Relaxed surfaces of KCs4Bi4 (C2/m)

Miller indices refer to the conventional cell with roughly a = 13.3 Å, b = 5.8 Å, c = 11.8 Å, beta = 110.5°. A slab's termination, or an adsorbate's site, needn't be the most stable one. Unless it was free, the lattice is the bulk crystal's, which may come from another functional.

A (100) slab (8 Bi, 8 Cs and 2 K atoms), relaxed in r2SCAN+rVV10:
18
Lattice="5.8774 0 0 0 11.7783 0 0 0 29.0907" pbc="T T F"
Cs 0 10.102 8.302
Cs 0 2.931 9.942
Bi 2.939 0.284 10.011
Bi 2.939 9.156 10.727
K 0 6.914 11.15
Bi 2.939 4.785 11.843
Bi 2.939 1.915 12.563
Cs 0 11.036 12.702
Cs 0 3.901 14.517
Cs 2.939 7.76 14.574
Cs 2.939 0.625 16.388
Bi 0 9.746 16.528
Bi 0 6.876 17.247
K 2.939 4.747 17.941
Bi 0 2.505 18.363
Cs 2.939 8.73 19.149
Bi 0 11.377 19.079
Cs 2.939 1.559 20.789

A (401) slab (16 Bi, 16 Cs and 4 K atoms), relaxed in r2SCAN+rVV10 with the first 25 atoms held:
36
Lattice="5.8774 0 0 2.9387 26.7261 0 0 0 32.332" pbc="T T F"
Cs 2.939 22.621 12.841
Bi 2.939 1.467 13.251
K 5.877 3.697 13.323
Bi 2.939 8.898 13.327
Bi 5.877 25.223 13.318
Bi 2.939 5.928 13.394
Cs 5.877 11.5 13.805
Cs 5.877 18.888 13.877
Cs 2.939 26.663 15.612
Cs 5.877 7.325 15.684
Bi 2.939 12.897 16.094
Bi 2.939 9.927 16.161
K 5.877 15.127 16.166
Bi 2.939 17.358 16.238
Bi 2.939 20.327 16.171
Cs 5.877 22.93 16.648
Cs 2.939 3.592 16.72
Cs 5.877 11.367 18.455
Cs 5.877 18.755 18.527
Bi 2.939 24.327 18.938
Bi 5.877 5.031 19.014
Bi 2.939 21.357 19.005
K 5.877 26.557 19.009
Bi 5.877 2.061 19.081
Cs 2.939 7.634 19.491
Cs 2.939 22.802 8.34
K 2.939 19.207 10.41
Bi 5.877 24.177 10.439
Bi 5.877 21.127 10.46
Cs 5.877 0.075 11.025
Cs 5.877 7.37 11.22
Cs 5.877 22.884 21.129
Cs 2.939 3.417 21.363
Bi 5.877 8.97 21.637
Bi 5.877 6.048 21.858
Cs 2.939 8.031 23.887

A (201) slab (12 Bi, 12 Cs and 3 K atoms), relaxed in r2SCAN+rVV10 with the first 18 atoms held:
27
Lattice="5.8774 0 0 2.9387 15.5582 0 0 0 34.1601" pbc="T T F"
Cs 2.939 9.012 12.738
Cs 5.877 5.152 13.074
Bi 5.877 11.483 13.683
Bi 5.877 14.415 14.16
K 5.877 1.037 14.638
Bi 2.939 3.217 15.116
Bi 2.939 6.149 15.593
Cs 2.939 12.48 16.201
Cs 5.877 8.62 16.538
Cs 5.877 4.172 17.622
Cs 2.939 0.312 17.959
Bi 2.939 6.643 18.567
Bi 2.939 9.575 19.044
K 5.877 11.755 19.522
Bi 2.939 13.934 20
Bi 5.877 1.308 20.477
Cs 5.877 7.639 21.086
Cs 2.939 3.779 21.422
Cs 2.939 10.04 8.348
K 2.939 6.122 9.689
Bi 5.877 7.995 10.121
Bi 5.877 10.997 10.664
Cs 2.939 13.465 11.718
Cs 5.877 14.823 22.508
Bi 5.877 1.781 23.457
Bi 5.877 4.692 23.783
Cs 2.939 3.35 25.828
